Relaxed structures: NaFeH3

In NaFeH3, one Fe atom in 6 was replaced by Li or Cr. All runs used one cell of 30 atoms, in which the atoms and the lattice relaxed.

NaFeH3 (P63/mmc), spin-polarized, relaxed in r2SCAN (doubtful: the cell's symmetry or starting geometry may have kept it from a lower structure):
{"group": "P6_3/mmc", "cell": {"a": 5.079, "c": 4.542}, "sites": [["Fe", "2a", 0, 0, 0], ["H", "6h", 0.1447, 0.2894, 0.75], ["Na", "2c", "1/3", "2/3", 0.25]]}

NaFeH3 (P63/mmc), spin-polarized, relaxed in HSE06 (doubtful: the cell's symmetry or starting geometry may have kept it from a lower structure):
{"group": "P6_3/mmc", "cell": {"a": 5.173, "c": 4.55}, "sites": [["Fe", "2a", 0, 0, 0], ["H", "6h", 0.1465, 0.2929, 0.75], ["Na", "2c", "1/3", "2/3", 0.25]]}

Li substituting for Fe in NaFeH3 (P63/mmc), 1 in 6, spin-polarized, relaxed in r2SCAN:
{"group": "R-3", "cell": {"a": 8.849, "c": 13.877}, "sites": [["Fe", "3a", 0, 0, 0], ["Fe", "6c", 0, 0, 0.1664], ["Fe", "6c", 0, 0, 0.328], ["H", "18f", 0, 0.1459, 0.9305], ["H", "18f", 0.0003, 0.8518, 0.7411], ["H", "18f", 0.0006, 0.1455, 0.6049], ["Li", "3b", 0, 0, 0.5], ["Na", "18f", 0.001, 0.3285, 0.3899]]}

Li substituting for Fe in NaFeH3 (P63/mmc), 1 in 6, spin-polarized, relaxed in PBEsol:
{"group": "R-3", "cell": {"a": 8.793, "c": 13.823}, "sites": [["Fe", "3a", 0, 0, 0], ["Fe", "6c", 0, 0, 0.1664], ["Fe", "6c", 0, 0, 0.3285], ["H", "18f", 0.0003, 0.1466, 0.6046], ["H", "18f", 0.0006, 0.8535, 0.743], ["H", "18f", 0.001, 0.1453, 0.9276], ["Li", "3b", 0, 0, 0.5], ["Na", "18f", 0.001, 0.3304, 0.3944]]}

Li substituting for Fe in NaFeH3 (P63/mmc), 1 in 6, spin-polarized, relaxed in HSE06:
{"group": "R-3", "cell": {"a": 8.904, "c": 13.961}, "sites": [["Fe", "3a", 0, 0, 0], ["Fe", "6c", 0, 0, 0.1658], ["Fe", "6c", 0, 0, 0.3272], ["H", "18f", 0.0003, 0.8515, 0.7417], ["H", "18f", 0.0008, 0.145, 0.605], ["H", "18f", 0.0011, 0.8544, 0.0679], ["Li", "3b", 0, 0, 0.5], ["Na", "18f", 0.0019, 0.3248, 0.3857]]}

Cr substituting for Fe in NaFeH3 (P63/mmc), 1 in 6, spin-polarized, relaxed in r2SCAN:
{"group": "R-3", "cell": {"a": 8.787, "c": 13.962}, "sites": [["Cr", "3b", 0, 0, 0.5], ["Fe", "3a", 0, 0, 0], ["Fe", "6c", 0, 0, 0.1673], ["Fe", "6c", 0, 0, 0.3376], ["H", "18f", 0.0006, 0.1484, 0.5909], ["H", "18f", 0.0019, 0.1441, 0.2663], ["H", "18f", 0.002, 0.8553, 0.0711], ["Na", "18f", 0.0011, 0.6602, 0.6064]]}

Cr substituting for Fe in NaFeH3 (P63/mmc), 1 in 6, spin-polarized, relaxed in PBEsol:
{"group": "R-3", "cell": {"a": 8.738, "c": 13.719}, "sites": [["Cr", "3b", 0, 0, 0.5], ["Fe", "3a", 0, 0, 0], ["Fe", "6c", 0, 0, 0.1661], ["Fe", "6c", 0, 0, 0.3364], ["H", "18f", 0.0001, 0.8563, 0.0763], ["H", "18f", 0.0001, 0.1492, 0.5915], ["H", "18f", 0.0007, 0.1411, 0.259], ["Na", "18f", 0.001, 0.3381, 0.4024]]}

Cr substituting for Fe in NaFeH3 (P63/mmc), 1 in 6, spin-polarized, relaxed in HSE06:
{"group": "R-3", "cell": {"a": 8.893, "c": 14.271}, "sites": [["Cr", "3b", 0, 0, 0.5], ["Fe", "3a", 0, 0, 0], ["Fe", "6c", 0, 0, 0.1655], ["Fe", "6c", 0, 0, 0.3308], ["H", "18f", 0.0013, 0.8546, 0.7375], ["H", "18f", 0.0014, 0.8567, 0.4026], ["H", "18f", 0.0031, 0.8556, 0.0683], ["Na", "18f", 0.0001, 0.3341, 0.3833]]}
